Relaxed structures from a DFT study of interstitial H in amorphous In-Ga oxide (In:Ga = 1:1)

They can include metastable forms and reference structures, such as a clean host or a free molecule. Learned potentials proposed many of the starting structures, and made any amorphous part.

A periodic cell (Ga36HIn36O108, charge +1), relaxed in HSE06:
181
Lattice="13.2311 0 0 0 13.2311 0 0 0 13.2311" pbc="T T T"
Ga 0.877 3.465 0.048
In 3.046 0.753 0.092
O 3.164 11.779 0.077
O 6.681 3.879 0.187
O 6.837 6.697 0.224
In 11.277 1.11 0.312
O 9.084 5.059 0.34
In 4.86 10.685 0.531
O 4.261 8.635 0.825
In 10.957 4.357 0.853
O 1.904 4.707 0.921
O 12.563 5.549 0.908
O 12.825 2.57 1.028
O 9.298 11.772 1.097
O 4.457 5.822 1.161
Ga 0.244 9.148 1.214
O 1.783 7.619 1.329
Ga 7.595 5.16 1.398
O 6.329 11.676 1.484
O 12.298 13.073 1.522
In 5.986 2.471 1.624
O 11.864 10.11 1.665
O 2.008 0.756 1.881
O 9.784 1.315 1.901
Ga 3.376 4.622 2.044
In 5.593 7.462 1.966
In 7.896 10.367 2.002
O 1.554 10.024 2.21
O 4.064 2.958 2.3
Ga 2.986 8.862 2.294
In 0.716 6.048 2.406
O 4.234 0.089 2.574
Ga 9.365 12.866 2.579
O 4.017 10.462 2.699
Ga 12.123 11.608 2.717
In 2.45 11.93 2.667
In 0.145 1.192 2.757
O 7.145 3.89 2.754
O 10.408 4.063 2.843
O 7.143 6.374 2.796
O 12.895 7.97 2.777
Ga 11.068 8.724 2.791
O 9.304 9.178 2.815
Ga 5.966 12.748 2.958
O 6.71 1.232 3.152
O 6.609 9.009 3.174
Ga 3.285 1.567 3.297
O 10.347 6.95 3.337
Ga 10.305 2.332 3.37
O 2.468 5.337 3.454
O 7.923 12.088 3.525
O 4.012 7.851 3.59
O 0.453 12.209 3.566
O 10.685 12.286 3.74
O 1.625 2.191 4.001
O 12.83 5.348 4.032
Ga 10.999 5.407 4.017
In 8.454 7.673 3.985
O 11.883 1.75 4.138
Ga 6.645 4.994 4.185
O 11.771 9.835 4.236
In 5.103 9.836 4.383
Ga 0.01 8.624 4.505
O 9.247 1.57 4.677
O 4.852 5.074 4.721
Ga 3.403 6.383 4.688
O 5.507 11.98 4.662
Ga 7.415 1.814 4.815
O 2.657 12.363 4.822
O 4.222 1.571 4.995
O 1.517 7.205 4.958
O 7.76 6.069 5.224
O 1.163 9.812 5.253
Ga 1.042 11.641 5.395
In 10.95 0.288 5.45
O 6.868 3.464 5.514
In 7.493 11.96 5.595
Ga 4.183 13.01 5.574
Ga 1.418 2.729 5.703
O 10.57 4.781 5.68
Ga 0.17 6.013 5.659
O 9.236 8.699 5.721
O 12.277 7.638 5.805
In 10.724 10.169 5.926
In 4.715 3.377 6.019
O 3.958 9.686 6.1
O 12.653 12.315 6.08
O 6.959 0.645 6.181
O 6.778 10.093 6.207
O 0.175 3.978 6.318
O 9.518 11.915 6.436
In 8.631 4.755 6.507
In 2.269 8.54 6.506
O 3.556 6.827 6.561
O 2.743 3.531 6.727
O 1.439 1.32 6.976
In 11.47 3.357 6.983
Ga 8.033 8.912 7.035
O 11.708 1.289 7.186
O 9.431 3.018 7.325
Ga 0.025 0.23 7.429
O 1.532 11.473 7.44
O 4.419 12.871 7.388
O 0.44 6.378 7.462
In 5.227 9.352 7.62
O 11.893 9.833 7.616
Ga 12.569 7.922 7.653
O 6.71 7.951 7.815
O 4.698 2.486 8.023
In 6.088 0.784 8.166
Ga 2.831 2.03 8.169
O 1.027 8.861 8.186
In 0.895 4.583 8.325
O 8.726 5.801 8.255
Ga 3.896 6.342 8.332
Ga 9.02 11.718 8.3
O 8.899 9.828 8.365
O 5.476 5.36 8.523
Ga 0.118 10.724 8.495
O 7.322 12.281 8.581
O 12.08 4.232 8.838
In 3.093 11.961 8.768
O 7.101 2.535 8.931
Ga 8.924 2.609 8.999
O 11.348 7.59 8.986
O 3.904 8.129 9.002
O 13.049 12.552 9.026
O 2.6 5.396 9.185
O 4.912 10.567 9.267
O 2.602 0.631 9.442
Ga 5.794 3.759 9.392
In 7.144 6.595 9.357
O 10.451 11.625 9.369
O 1.719 2.933 9.453
In 10.601 9.47 9.58
O 9.506 0.982 9.65
In 10.233 5.97 9.666
In 11.418 0.071 10.073
O 9.643 3.794 10.211
In 1.646 8.691 10.175
O 12.828 9.756 10.198
O 5.551 0.356 10.292
O 2.191 10.807 10.323
In 6.35 11.697 10.438
O 8.886 7.451 10.498
Ga 4.855 9.043 10.551
Ga 1.329 1.364 10.672
O 12.684 1.63 10.695
O 7 4.862 10.747
In 11.803 3.545 10.846
O 6.124 7.748 10.841
O 4.828 3.189 10.871
In 2.708 4.147 10.919
Ga 8.795 0.484 11.305
O 11.209 5.53 11.426
Ga 5.747 1.685 11.546
O 1.333 7.134 11.451
O 8.116 12.024 11.488
O 3.328 8.714 11.615
O 0.453 4.359 11.694
O 3.796 5.688 11.699
O 10.532 10.093 11.691
O 7.64 1.813 11.82
O 5.515 10.358 11.792
O 1.484 0.056 11.979
In 8.503 3.77 11.992
Ga 12.306 9.78 12.02
Ga 1.798 11.516 12.008
O 10.458 13.21 12.011
In 7.807 7.985 12.133
O 2.177 2.474 12.232
In 12.845 6.397 12.245
H 3.274 9.46 12.213
In 5.655 5.328 12.318
O 10.588 2.901 12.617
Ga 9.251 11.051 12.632
O 0.575 10.451 12.823
In 2.915 6.977 12.981
O 12.444 8.273 13.069
O 5.051 1.356 13.216
O 8.122 9.644 13.21

A periodic cell (Ga36HIn36O108, charge -1), relaxed in r2SCAN:
181
Lattice="13.2311 0 0 0 13.2311 0 0 0 13.2311" pbc="T T T"
Ga 0.858 3.467 0.048
In 3.003 0.733 0.068
O 6.705 3.931 0.176
O 3.003 11.78 0.207
In 11.251 1.12 0.316
O 9.111 5.137 0.319
O 6.96 6.725 0.365
In 4.736 10.72 0.622
In 10.971 4.38 0.839
O 1.882 4.662 0.95
O 12.582 5.566 0.883
O 4.291 8.633 0.872
O 12.768 2.601 1.023
O 9.235 11.792 1.113
O 4.576 5.812 1.201
Ga 0.231 9.155 1.206
O 1.802 7.622 1.298
Ga 7.633 5.172 1.427
O 6.28 11.681 1.539
O 12.272 13.08 1.532
In 5.997 2.493 1.572
O 11.835 10.118 1.66
O 1.962 0.824 1.868
O 9.745 1.333 1.905
Ga 3.408 4.648 1.978
In 5.623 7.474 2.03
In 7.847 10.372 2.037
O 4.063 2.962 2.221
Ga 2.97 8.839 2.334
O 1.518 9.994 2.276
In 0.734 6.047 2.385
O 4.185 0.087 2.573
In 2.404 11.935 2.648
Ga 9.31 12.884 2.599
O 9.297 9.145 2.737
Ga 12.078 11.604 2.73
In 0.103 1.207 2.779
O 7.214 3.864 2.761
O 10.389 4.094 2.834
O 12.891 7.968 2.769
Ga 11.071 8.722 2.796
O 3.985 10.448 2.772
O 7.175 6.364 2.863
Ga 5.924 12.76 2.99
O 6.687 1.241 3.119
Ga 3.24 1.617 3.232
O 6.615 9.017 3.256
Ga 10.274 2.364 3.366
O 2.477 5.303 3.42
O 10.358 6.953 3.358
O 4.019 7.84 3.609
O 7.888 12.103 3.574
O 0.417 12.216 3.561
O 10.646 12.303 3.74
O 1.582 2.229 3.993
O 12.842 5.334 4.027
Ga 11.01 5.41 4.034
In 8.465 7.692 4.012
O 11.848 1.794 4.168
Ga 6.688 4.997 4.188
O 11.784 9.849 4.231
Ga 0.046 8.636 4.5
In 5.097 9.845 4.481
O 4.878 5.048 4.638
Ga 3.409 6.341 4.626
O 9.213 1.599 4.668
O 5.457 12.025 4.706
Ga 7.382 1.847 4.772
O 2.601 12.39 4.815
O 4.209 1.657 4.899
O 1.51 7.23 4.897
O 7.783 6.076 5.264
O 1.187 9.802 5.319
Ga 0.988 11.628 5.392
In 10.887 0.318 5.477
O 6.879 3.488 5.524
Ga 4.118 13.113 5.518
Ga 0.188 6.041 5.649
Ga 1.377 2.738 5.707
O 10.565 4.763 5.687
O 9.235 8.776 5.685
In 7.445 11.994 5.667
O 12.281 7.642 5.799
In 4.699 3.419 6.001
In 10.763 10.242 5.955
O 12.536 12.284 6.026
O 6.913 0.715 6.153
O 3.982 9.645 6.197
O 6.732 10.108 6.225
O 0.163 4.025 6.333
O 9.505 11.982 6.44
In 8.616 4.728 6.531
O 3.503 6.636 6.461
In 2.314 8.453 6.577
O 2.719 3.531 6.718
O 1.379 1.339 6.976
In 11.481 3.333 6.985
Ga 7.997 8.895 6.998
O 11.713 1.264 7.232
O 9.438 2.976 7.323
O 4.247 13.226 7.328
Ga 0.032 0.123 7.419
O 0.55 6.461 7.446
O 1.362 11.66 7.402
Ga 12.591 7.994 7.646
O 11.904 9.868 7.643
O 6.703 7.822 7.681
In 5.241 9.369 7.799
O 4.699 2.621 8.046
In 6.051 0.862 8.134
Ga 2.829 2.042 8.142
Ga 3.89 6.274 8.231
O 1.009 8.948 8.222
In 0.894 4.633 8.342
O 8.712 5.757 8.293
O 8.928 9.828 8.271
Ga 8.991 11.719 8.289
O 7.273 12.311 8.432
O 5.495 5.408 8.554
O 3.697 8.093 8.68
Ga 0.135 10.707 8.698
In 2.975 12.06 8.675
O 12.045 4.305 8.841
H 4.336 10.956 8.79
O 7.102 2.569 8.936
O 11.348 7.565 8.92
Ga 8.921 2.613 9.007
O 13.014 12.573 9.093
O 2.623 5.409 9.212
O 1.683 2.958 9.442
Ga 5.796 3.799 9.416
In 7.159 6.664 9.378
O 10.35 11.624 9.44
O 2.586 0.687 9.457
In 10.301 5.926 9.605
In 10.534 9.431 9.602
O 6.14 9.763 9.611
O 9.464 0.982 9.665
In 2.049 8.615 10.034
In 11.375 0.071 10.083
O 5.563 0.346 10.236
O 9.656 3.789 10.216
O 12.595 9.801 10.226
O 1.929 10.816 10.212
In 6.396 11.68 10.37
O 8.968 7.506 10.465
Ga 1.288 1.36 10.67
O 7.009 4.858 10.746
O 12.648 1.641 10.751
O 4.801 3.165 10.855
In 11.795 3.558 10.865
In 2.732 4.132 10.934
Ga 5.219 9.048 11.055
O 6.186 7.476 11.173
Ga 8.774 0.496 11.335
O 11.207 5.554 11.442
O 1.34 7.241 11.402
Ga 5.719 1.661 11.519
O 3.495 8.788 11.516
O 8.097 12.044 11.499
O 0.456 4.379 11.685
O 7.606 1.815 11.842
O 3.755 5.65 11.823
O 10.418 10.003 11.781
O 1.484 13.226 11.925
In 8.481 3.781 11.997
Ga 12.24 9.76 12.037
O 5.487 10.642 11.957
Ga 1.765 11.422 11.991
O 10.435 13.209 12.031
O 2.129 2.447 12.224
In 12.892 6.427 12.21
In 5.696 5.5 12.334
In 8.093 7.854 12.267
O 10.531 2.907 12.622
Ga 9.174 11.037 12.658
In 2.96 7.242 12.843
O 0.493 10.462 12.871
O 12.395 8.252 13.098
O 5.03 1.327 13.191
O 8.023 9.633 13.225

A periodic cell (Ga36HIn36O108, charge -1), relaxed in HSE06:
181
Lattice="13.2311 0 0 0 13.2311 0 0 0 13.2311" pbc="T T T"
Ga 0.864 3.465 0.047
O 8.081 9.59 0.005
In 3.001 0.732 0.062
O 6.692 3.912 0.175
O 3.031 11.784 0.167
In 11.261 1.149 0.314
O 9.081 5.129 0.322
O 6.921 6.708 0.366
In 4.726 10.698 0.619
In 10.949 4.423 0.833
O 12.566 5.587 0.883
O 4.287 8.606 0.869
O 12.791 2.584 1.014
O 1.855 4.631 1.011
O 9.231 11.767 1.101
Ga 0.213 9.167 1.211
O 4.63 5.739 1.269
O 1.804 7.596 1.29
Ga 7.598 5.167 1.425
O 12.278 13.096 1.515
In 5.976 2.5 1.585
O 6.271 11.634 1.55
O 11.832 10.116 1.688
O 1.978 0.8 1.865
O 9.746 1.321 1.887
Ga 3.395 4.636 2.009
In 5.601 7.445 2.05
In 7.851 10.35 2.031
O 4.054 2.948 2.248
O 1.537 9.992 2.223
Ga 2.963 8.817 2.32
In 0.727 6.043 2.389
O 4.186 0.064 2.581
Ga 9.319 12.87 2.572
Ga 12.091 11.63 2.701
In 2.414 11.921 2.652
In 0.122 1.213 2.752
O 7.19 3.867 2.755
O 10.409 4.086 2.825
O 12.897 7.979 2.78
Ga 11.067 8.729 2.829
O 9.289 9.144 2.779
O 3.975 10.427 2.761
O 7.179 6.363 2.868
Ga 5.93 12.75 2.974
O 6.684 1.233 3.11
Ga 3.244 1.592 3.24
O 6.6 9.002 3.249
Ga 10.28 2.352 3.343
O 2.469 5.316 3.441
O 10.359 6.951 3.375
O 0.433 12.201 3.538
O 4.003 7.827 3.605
O 7.899 12.098 3.552
O 10.657 12.306 3.712
O 1.588 2.202 4.001
Ga 11.013 5.402 4.034
O 12.842 5.356 4.039
In 8.464 7.672 4.02
O 11.854 1.773 4.118
Ga 6.683 4.983 4.193
O 11.764 9.826 4.269
Ga 0.033 8.627 4.523
In 5.094 9.84 4.456
Ga 3.413 6.334 4.643
O 9.225 1.597 4.653
O 4.881 5.043 4.669
O 5.47 12.003 4.686
Ga 7.393 1.826 4.769
O 2.613 12.374 4.812
O 4.217 1.629 4.902
O 1.495 7.234 4.931
O 7.787 6.051 5.259
O 1.189 9.806 5.299
In 10.912 0.309 5.438
Ga 0.993 11.629 5.38
O 6.877 3.462 5.512
Ga 4.136 13.087 5.513
In 7.46 11.979 5.628
Ga 1.385 2.74 5.706
O 10.572 4.753 5.685
Ga 0.181 6.043 5.672
O 9.205 8.741 5.711
O 12.277 7.642 5.828
In 4.71 3.385 5.987
In 10.726 10.188 5.971
O 12.572 12.321 6.005
O 6.935 0.683 6.147
O 4.007 9.606 6.171
O 0.175 4.023 6.345
O 6.744 10.126 6.251
O 9.509 11.957 6.416
In 8.635 4.741 6.537
O 3.482 6.645 6.473
In 2.314 8.47 6.558
O 2.741 3.519 6.702
O 1.386 1.351 6.979
In 11.482 3.343 6.996
Ga 7.985 8.908 7.032
O 11.713 1.284 7.172
O 9.442 3.009 7.349
O 4.293 13.18 7.319
Ga 0.028 0.153 7.4
O 1.37 11.657 7.4
O 0.503 6.441 7.477
O 11.908 9.883 7.636
O 6.699 7.84 7.725
Ga 12.586 7.991 7.67
In 5.229 9.37 7.795
O 4.706 2.599 8.031
In 6.063 0.847 8.136
Ga 2.829 2.066 8.14
Ga 3.875 6.278 8.237
O 1.013 8.945 8.2
O 8.702 5.752 8.303
O 8.946 9.846 8.278
Ga 8.994 11.738 8.268
In 0.879 4.633 8.364
O 7.301 12.345 8.489
O 5.472 5.402 8.57
O 3.697 8.095 8.689
Ga 0.154 10.734 8.672
In 2.974 12.081 8.662
O 12.051 4.28 8.848
H 4.273 10.919 8.77
O 7.097 2.564 8.94
O 11.312 7.603 8.932
Ga 8.915 2.643 9.026
O 13.004 12.6 9.064
O 2.616 5.406 9.222
O 2.585 0.7 9.438
O 1.698 2.972 9.445
Ga 5.783 3.784 9.412
In 7.134 6.634 9.39
O 10.364 11.675 9.406
In 10.266 5.968 9.634
In 10.588 9.513 9.566
O 6.093 9.816 9.602
O 9.49 1.026 9.685
In 2.049 8.653 10.013
In 11.389 0.103 10.081
O 9.64 3.818 10.242
O 12.627 9.826 10.203
O 1.927 10.838 10.204
O 5.564 0.341 10.254
In 6.413 11.693 10.403
O 8.895 7.427 10.501
Ga 1.297 1.378 10.664
O 12.66 1.671 10.732
O 4.786 3.158 10.848
O 6.969 4.847 10.766
In 11.791 3.581 10.872
In 2.735 4.139 10.939
Ga 5.212 9.06 11.042
O 6.145 7.476 11.167
Ga 8.793 0.503 11.335
O 11.239 5.581 11.42
O 1.326 7.283 11.377
Ga 5.718 1.664 11.526
O 3.484 8.83 11.504
O 8.127 12.047 11.507
O 0.462 4.396 11.7
O 10.45 10.036 11.738
O 7.609 1.812 11.836
O 1.506 0.012 11.911
O 3.716 5.635 11.909
O 10.463 0.025 12.023
In 8.459 3.782 12.002
Ga 12.263 9.771 12.012
O 5.551 10.607 11.991
Ga 1.764 11.438 11.981
O 2.134 2.458 12.221
In 12.906 6.437 12.215
In 8.03 7.832 12.269
In 5.666 5.479 12.356
O 10.551 2.944 12.634
Ga 9.184 11.008 12.651
In 2.929 7.295 12.806
O 0.481 10.499 12.862
O 12.421 8.272 13.081
O 5.017 1.341 13.195

A periodic cell (Ga36HIn36O108, charge -1), relaxed in r2SCAN:
181
Lattice="13.2311 0 0 0 13.2311 0 0 0 13.2311" pbc="T T T"
In 3.021 0.74 0.093
Ga 0.873 3.462 0.089
O 6.668 3.924 0.14
O 6.853 6.764 0.193
O 3.006 11.778 0.195
In 11.254 1.12 0.291
O 9.085 5.073 0.303
H 6.635 12.298 0.746
In 10.961 4.391 0.826
O 12.576 5.574 0.909
O 4.301 8.74 0.858
O 12.771 2.583 1.029
O 1.856 4.63 1.063
O 9.13 11.822 1.084
Ga 0.255 9.158 1.228
Ga 7.571 5.233 1.324
O 4.516 5.876 1.268
O 1.827 7.661 1.34
O 6.179 11.746 1.403
O 12.253 13.078 1.528
In 5.986 2.524 1.6
O 11.839 10.123 1.674
O 1.986 0.832 1.891
O 9.746 1.331 1.89
In 5.632 7.531 1.954
In 7.836 10.332 2.013
Ga 3.405 4.675 2.058
O 4.076 2.992 2.303
Ga 3.031 8.954 2.33
O 1.528 10.041 2.263
In 0.758 6.071 2.401
O 4.208 0.141 2.591
In 2.466 11.947 2.622
Ga 9.317 12.884 2.586
O 7.174 3.923 2.709
Ga 12.089 11.613 2.738
In 0.118 1.199 2.776
O 10.415 4.075 2.829
O 7.178 6.406 2.779
O 12.907 7.99 2.793
Ga 11.085 8.731 2.805
O 9.322 9.189 2.781
O 3.987 10.497 2.888
Ga 5.899 12.784 3.026
O 6.705 1.248 3.138
O 6.625 9.047 3.221
Ga 3.255 1.63 3.299
O 10.377 6.949 3.323
Ga 10.293 2.345 3.359
O 2.483 5.334 3.506
O 7.836 12.071 3.493
O 4.056 7.881 3.63
O 0.427 12.238 3.552
O 10.631 12.301 3.737
O 1.599 2.24 4.02
Ga 11.033 5.406 4.003
O 12.862 5.371 4.037
In 8.478 7.673 3.958
Ga 6.665 5.019 4.14
O 11.861 1.775 4.167
O 11.775 9.863 4.264
Ga 0.048 8.668 4.516
In 5.09 9.818 4.485
O 9.227 1.56 4.654
O 4.892 5.088 4.715
Ga 3.441 6.4 4.667
O 5.485 12.025 4.72
Ga 7.401 1.814 4.811
O 2.602 12.468 4.815
O 1.527 7.275 4.933
O 4.225 1.649 4.99
O 7.772 6.076 5.218
O 1.187 9.854 5.308
Ga 1.01 11.68 5.372
In 10.919 0.304 5.489
O 6.902 3.476 5.498
In 7.497 11.958 5.612
Ga 4.134 13.084 5.568
Ga 1.433 2.773 5.726
O 10.593 4.745 5.65
Ga 0.203 6.068 5.656
O 9.262 8.666 5.677
O 12.3 7.677 5.835
In 10.749 10.153 6.013
In 4.743 3.437 6.07
O 12.599 12.322 6.05
O 6.982 0.656 6.191
O 3.989 9.727 6.241
O 6.802 10.057 6.178
O 0.193 4.043 6.326
In 8.64 4.68 6.44
O 9.52 11.948 6.446
O 3.548 6.784 6.524
In 2.314 8.545 6.542
O 2.745 3.594 6.767
O 1.435 1.363 7
In 11.514 3.35 6.992
Ga 8.045 8.802 6.993
O 11.749 1.278 7.243
O 9.468 2.955 7.288
Ga 0.077 0.153 7.442
O 1.431 11.654 7.45
O 4.356 12.979 7.367
O 0.569 6.471 7.456
Ga 12.641 7.988 7.688
O 11.982 9.867 7.669
O 6.683 7.945 7.827
In 5.354 9.579 7.753
O 4.692 2.475 8.045
In 6.091 0.706 8.184
Ga 2.826 2.048 8.195
O 8.798 5.775 8.159
Ga 3.974 6.28 8.246
O 9.045 9.777 8.182
In 0.957 4.645 8.319
O 5.522 5.236 8.348
O 1.112 8.941 8.264
Ga 8.961 11.668 8.306
O 7.217 12.108 8.512
Ga 0.189 10.74 8.703
O 7.115 2.475 8.849
O 12.107 4.316 8.829
In 3.047 12.024 8.763
O 3.977 8.072 8.928
Ga 8.928 2.593 8.967
O 11.382 7.572 8.96
O 13.009 12.582 9.097
O 2.685 5.431 9.219
In 7.187 6.458 9.273
O 4.625 10.747 9.272
Ga 5.793 3.674 9.353
O 10.342 11.611 9.443
O 2.594 0.679 9.498
O 1.686 2.969 9.463
O 9.43 0.942 9.625
In 10.286 5.943 9.62
In 10.602 9.453 9.591
In 11.357 0.088 10.059
O 9.688 3.774 10.163
In 1.952 8.723 10.18
O 5.598 0.327 10.288
O 12.678 9.768 10.253
O 1.904 10.884 10.265
O 8.843 7.372 10.429
Ga 4.984 8.605 10.46
O 6.616 9.472 10.53
In 6.211 11.539 10.547
O 7.038 4.669 10.63
Ga 1.283 1.369 10.696
O 12.644 1.65 10.726
O 4.793 3.163 10.849
In 11.828 3.577 10.844
O 5.9 7.056 10.884
In 2.696 4.144 10.952
Ga 8.733 0.461 11.296
O 11.247 5.558 11.428
Ga 5.729 1.665 11.537
O 1.402 7.265 11.491
O 3.571 8.903 11.582
O 8.008 12.048 11.565
O 0.486 4.388 11.722
O 7.619 1.808 11.844
O 10.423 10.014 11.756
In 7.656 8.104 11.942
O 1.409 0.05 11.992
In 8.517 3.753 11.964
O 3.677 5.565 11.976
Ga 1.694 11.497 12.046
O 10.41 13.206 12.005
Ga 12.228 9.751 12.063
In 5.671 5.361 12.198
In 12.918 6.426 12.243
O 2.146 2.454 12.252
O 10.566 2.914 12.593
Ga 9.163 11.031 12.632
In 3.044 7.255 12.932
O 0.466 10.475 12.889
In 4.751 10.613 13.014
O 12.414 8.252 13.12
O 5.06 1.325 13.223
O 7.967 9.674 13.222

A periodic cell (Ga36HIn36O108, charge -1), relaxed in HSE06:
181
Lattice="13.2311 0 0 0 13.2311 0 0 0 13.2311" pbc="T T T"
In 3.017 0.747 0.083
Ga 0.876 3.466 0.085
O 6.651 3.917 0.141
O 6.828 6.758 0.203
O 3.011 11.791 0.179
In 11.261 1.15 0.288
O 9.056 5.063 0.31
H 6.643 12.277 0.749
In 10.938 4.431 0.826
O 4.293 8.71 0.843
O 12.562 5.59 0.908
O 12.794 2.568 1.02
O 1.833 4.609 1.108
O 9.138 11.792 1.077
Ga 0.24 9.161 1.234
Ga 7.539 5.235 1.327
O 4.561 5.822 1.315
O 1.826 7.637 1.331
O 6.198 11.738 1.416
O 12.267 13.096 1.5
In 5.967 2.533 1.606
O 11.841 10.118 1.702
O 2.004 0.82 1.885
O 9.749 1.315 1.877
In 5.611 7.513 1.967
In 7.842 10.313 2.011
Ga 3.396 4.669 2.076
O 1.544 10.037 2.215
O 4.07 2.985 2.32
Ga 3.026 8.936 2.31
In 0.751 6.068 2.406
O 4.212 0.126 2.603
In 2.479 11.937 2.608
Ga 9.326 12.867 2.564
In 0.139 1.206 2.746
O 7.151 3.93 2.703
Ga 12.107 11.643 2.695
O 10.436 4.066 2.823
O 7.174 6.412 2.789
O 12.911 7.997 2.805
Ga 11.081 8.737 2.837
O 9.309 9.166 2.794
O 3.977 10.478 2.87
Ga 5.91 12.788 3.02
O 6.71 1.251 3.13
O 6.609 9.049 3.209
Ga 3.26 1.613 3.3
Ga 10.301 2.332 3.338
O 10.382 6.944 3.347
O 2.48 5.351 3.517
O 7.854 12.069 3.485
O 0.446 12.225 3.522
O 4.043 7.875 3.626
O 10.653 12.301 3.705
O 1.606 2.216 4.026
Ga 11.037 5.394 4.01
O 12.862 5.388 4.05
In 8.481 7.649 3.965
O 11.87 1.749 4.115
Ga 6.661 5.007 4.147
O 11.748 9.828 4.304
Ga 0.03 8.653 4.541
In 5.082 9.82 4.457
O 9.244 1.561 4.645
O 4.895 5.083 4.74
Ga 3.446 6.397 4.68
O 5.497 12.011 4.704
Ga 7.417 1.804 4.809
O 2.617 12.446 4.807
O 4.231 1.628 4.986
O 1.511 7.274 4.968
O 7.782 6.049 5.212
O 1.181 9.851 5.297
In 10.949 0.289 5.446
Ga 1.021 11.675 5.35
O 6.902 3.459 5.491
In 7.507 11.95 5.589
Ga 4.147 13.066 5.561
Ga 1.437 2.769 5.725
O 10.597 4.735 5.655
Ga 0.198 6.063 5.681
O 9.223 8.645 5.695
O 12.295 7.668 5.867
In 10.716 10.1 6.033
O 12.643 12.351 6.029
In 4.748 3.406 6.05
O 6.996 0.635 6.181
O 4.003 9.691 6.21
O 6.805 10.081 6.212
O 0.203 4.037 6.333
O 9.528 11.924 6.42
In 8.654 4.699 6.458
O 3.53 6.787 6.534
In 2.31 8.556 6.531
O 2.763 3.573 6.753
O 1.439 1.369 7.003
In 11.513 3.354 7.003
Ga 8.03 8.823 7.024
O 11.747 1.29 7.178
O 9.471 2.993 7.32
Ga 0.071 0.181 7.423
O 4.373 12.971 7.359
O 0.524 6.442 7.489
O 1.459 11.632 7.458
Ga 12.634 7.975 7.714
In 5.33 9.569 7.739
O 11.987 9.874 7.664
O 6.679 7.966 7.865
O 4.704 2.47 8.028
In 6.1 0.702 8.183
Ga 2.836 2.054 8.188
O 8.773 5.782 8.182
O 9.07 9.793 8.181
In 0.946 4.631 8.336
Ga 3.957 6.283 8.254
O 1.112 8.924 8.253
Ga 8.973 11.686 8.281
O 5.503 5.244 8.381
O 7.249 12.141 8.543
Ga 0.207 10.761 8.67
O 12.123 4.268 8.835
In 3.062 12.036 8.764
O 7.113 2.471 8.861
O 3.974 8.079 8.924
Ga 8.923 2.618 8.989
O 11.342 7.608 8.975
O 12.996 12.599 9.063
O 2.674 5.426 9.225
In 7.15 6.447 9.294
O 4.645 10.757 9.251
Ga 5.785 3.666 9.356
O 10.355 11.656 9.416
O 2.595 0.683 9.48
O 1.712 2.975 9.465
O 9.457 0.981 9.645
In 10.656 9.53 9.563
In 10.236 5.991 9.658
In 11.372 0.114 10.065
O 9.671 3.804 10.191
In 1.928 8.752 10.174
O 12.713 9.789 10.237
O 5.608 0.319 10.293
O 1.923 10.899 10.268
O 8.763 7.302 10.482
Ga 4.967 8.611 10.458
In 6.229 11.538 10.542
O 6.596 9.469 10.561
Ga 1.295 1.387 10.686
O 12.656 1.674 10.706
O 7.001 4.661 10.651
O 4.779 3.144 10.837
In 11.822 3.597 10.848
O 5.856 7.053 10.902
In 2.706 4.148 10.954
Ga 8.747 0.464 11.297
O 11.271 5.586 11.402
Ga 5.729 1.66 11.539
O 1.384 7.284 11.47
O 3.545 8.906 11.565
O 8.03 12.046 11.562
O 0.483 4.399 11.731
O 10.45 10.045 11.724
O 7.621 1.805 11.843
O 10.431 0.019 12
O 1.434 0.067 11.974
In 8.49 3.757 11.972
O 3.652 5.546 12.04
In 7.606 8.096 11.959
Ga 12.244 9.763 12.047
Ga 1.693 11.513 12.043
O 2.148 2.467 12.25
In 5.651 5.363 12.22
In 12.923 6.432 12.248
O 10.584 2.951 12.608
Ga 9.16 11.005 12.625
In 3.014 7.28 12.898
O 0.449 10.512 12.883
In 4.744 10.614 13.009
O 12.435 8.269 13.104
O 5.045 1.338 13.222
O 8.002 9.643 13.23
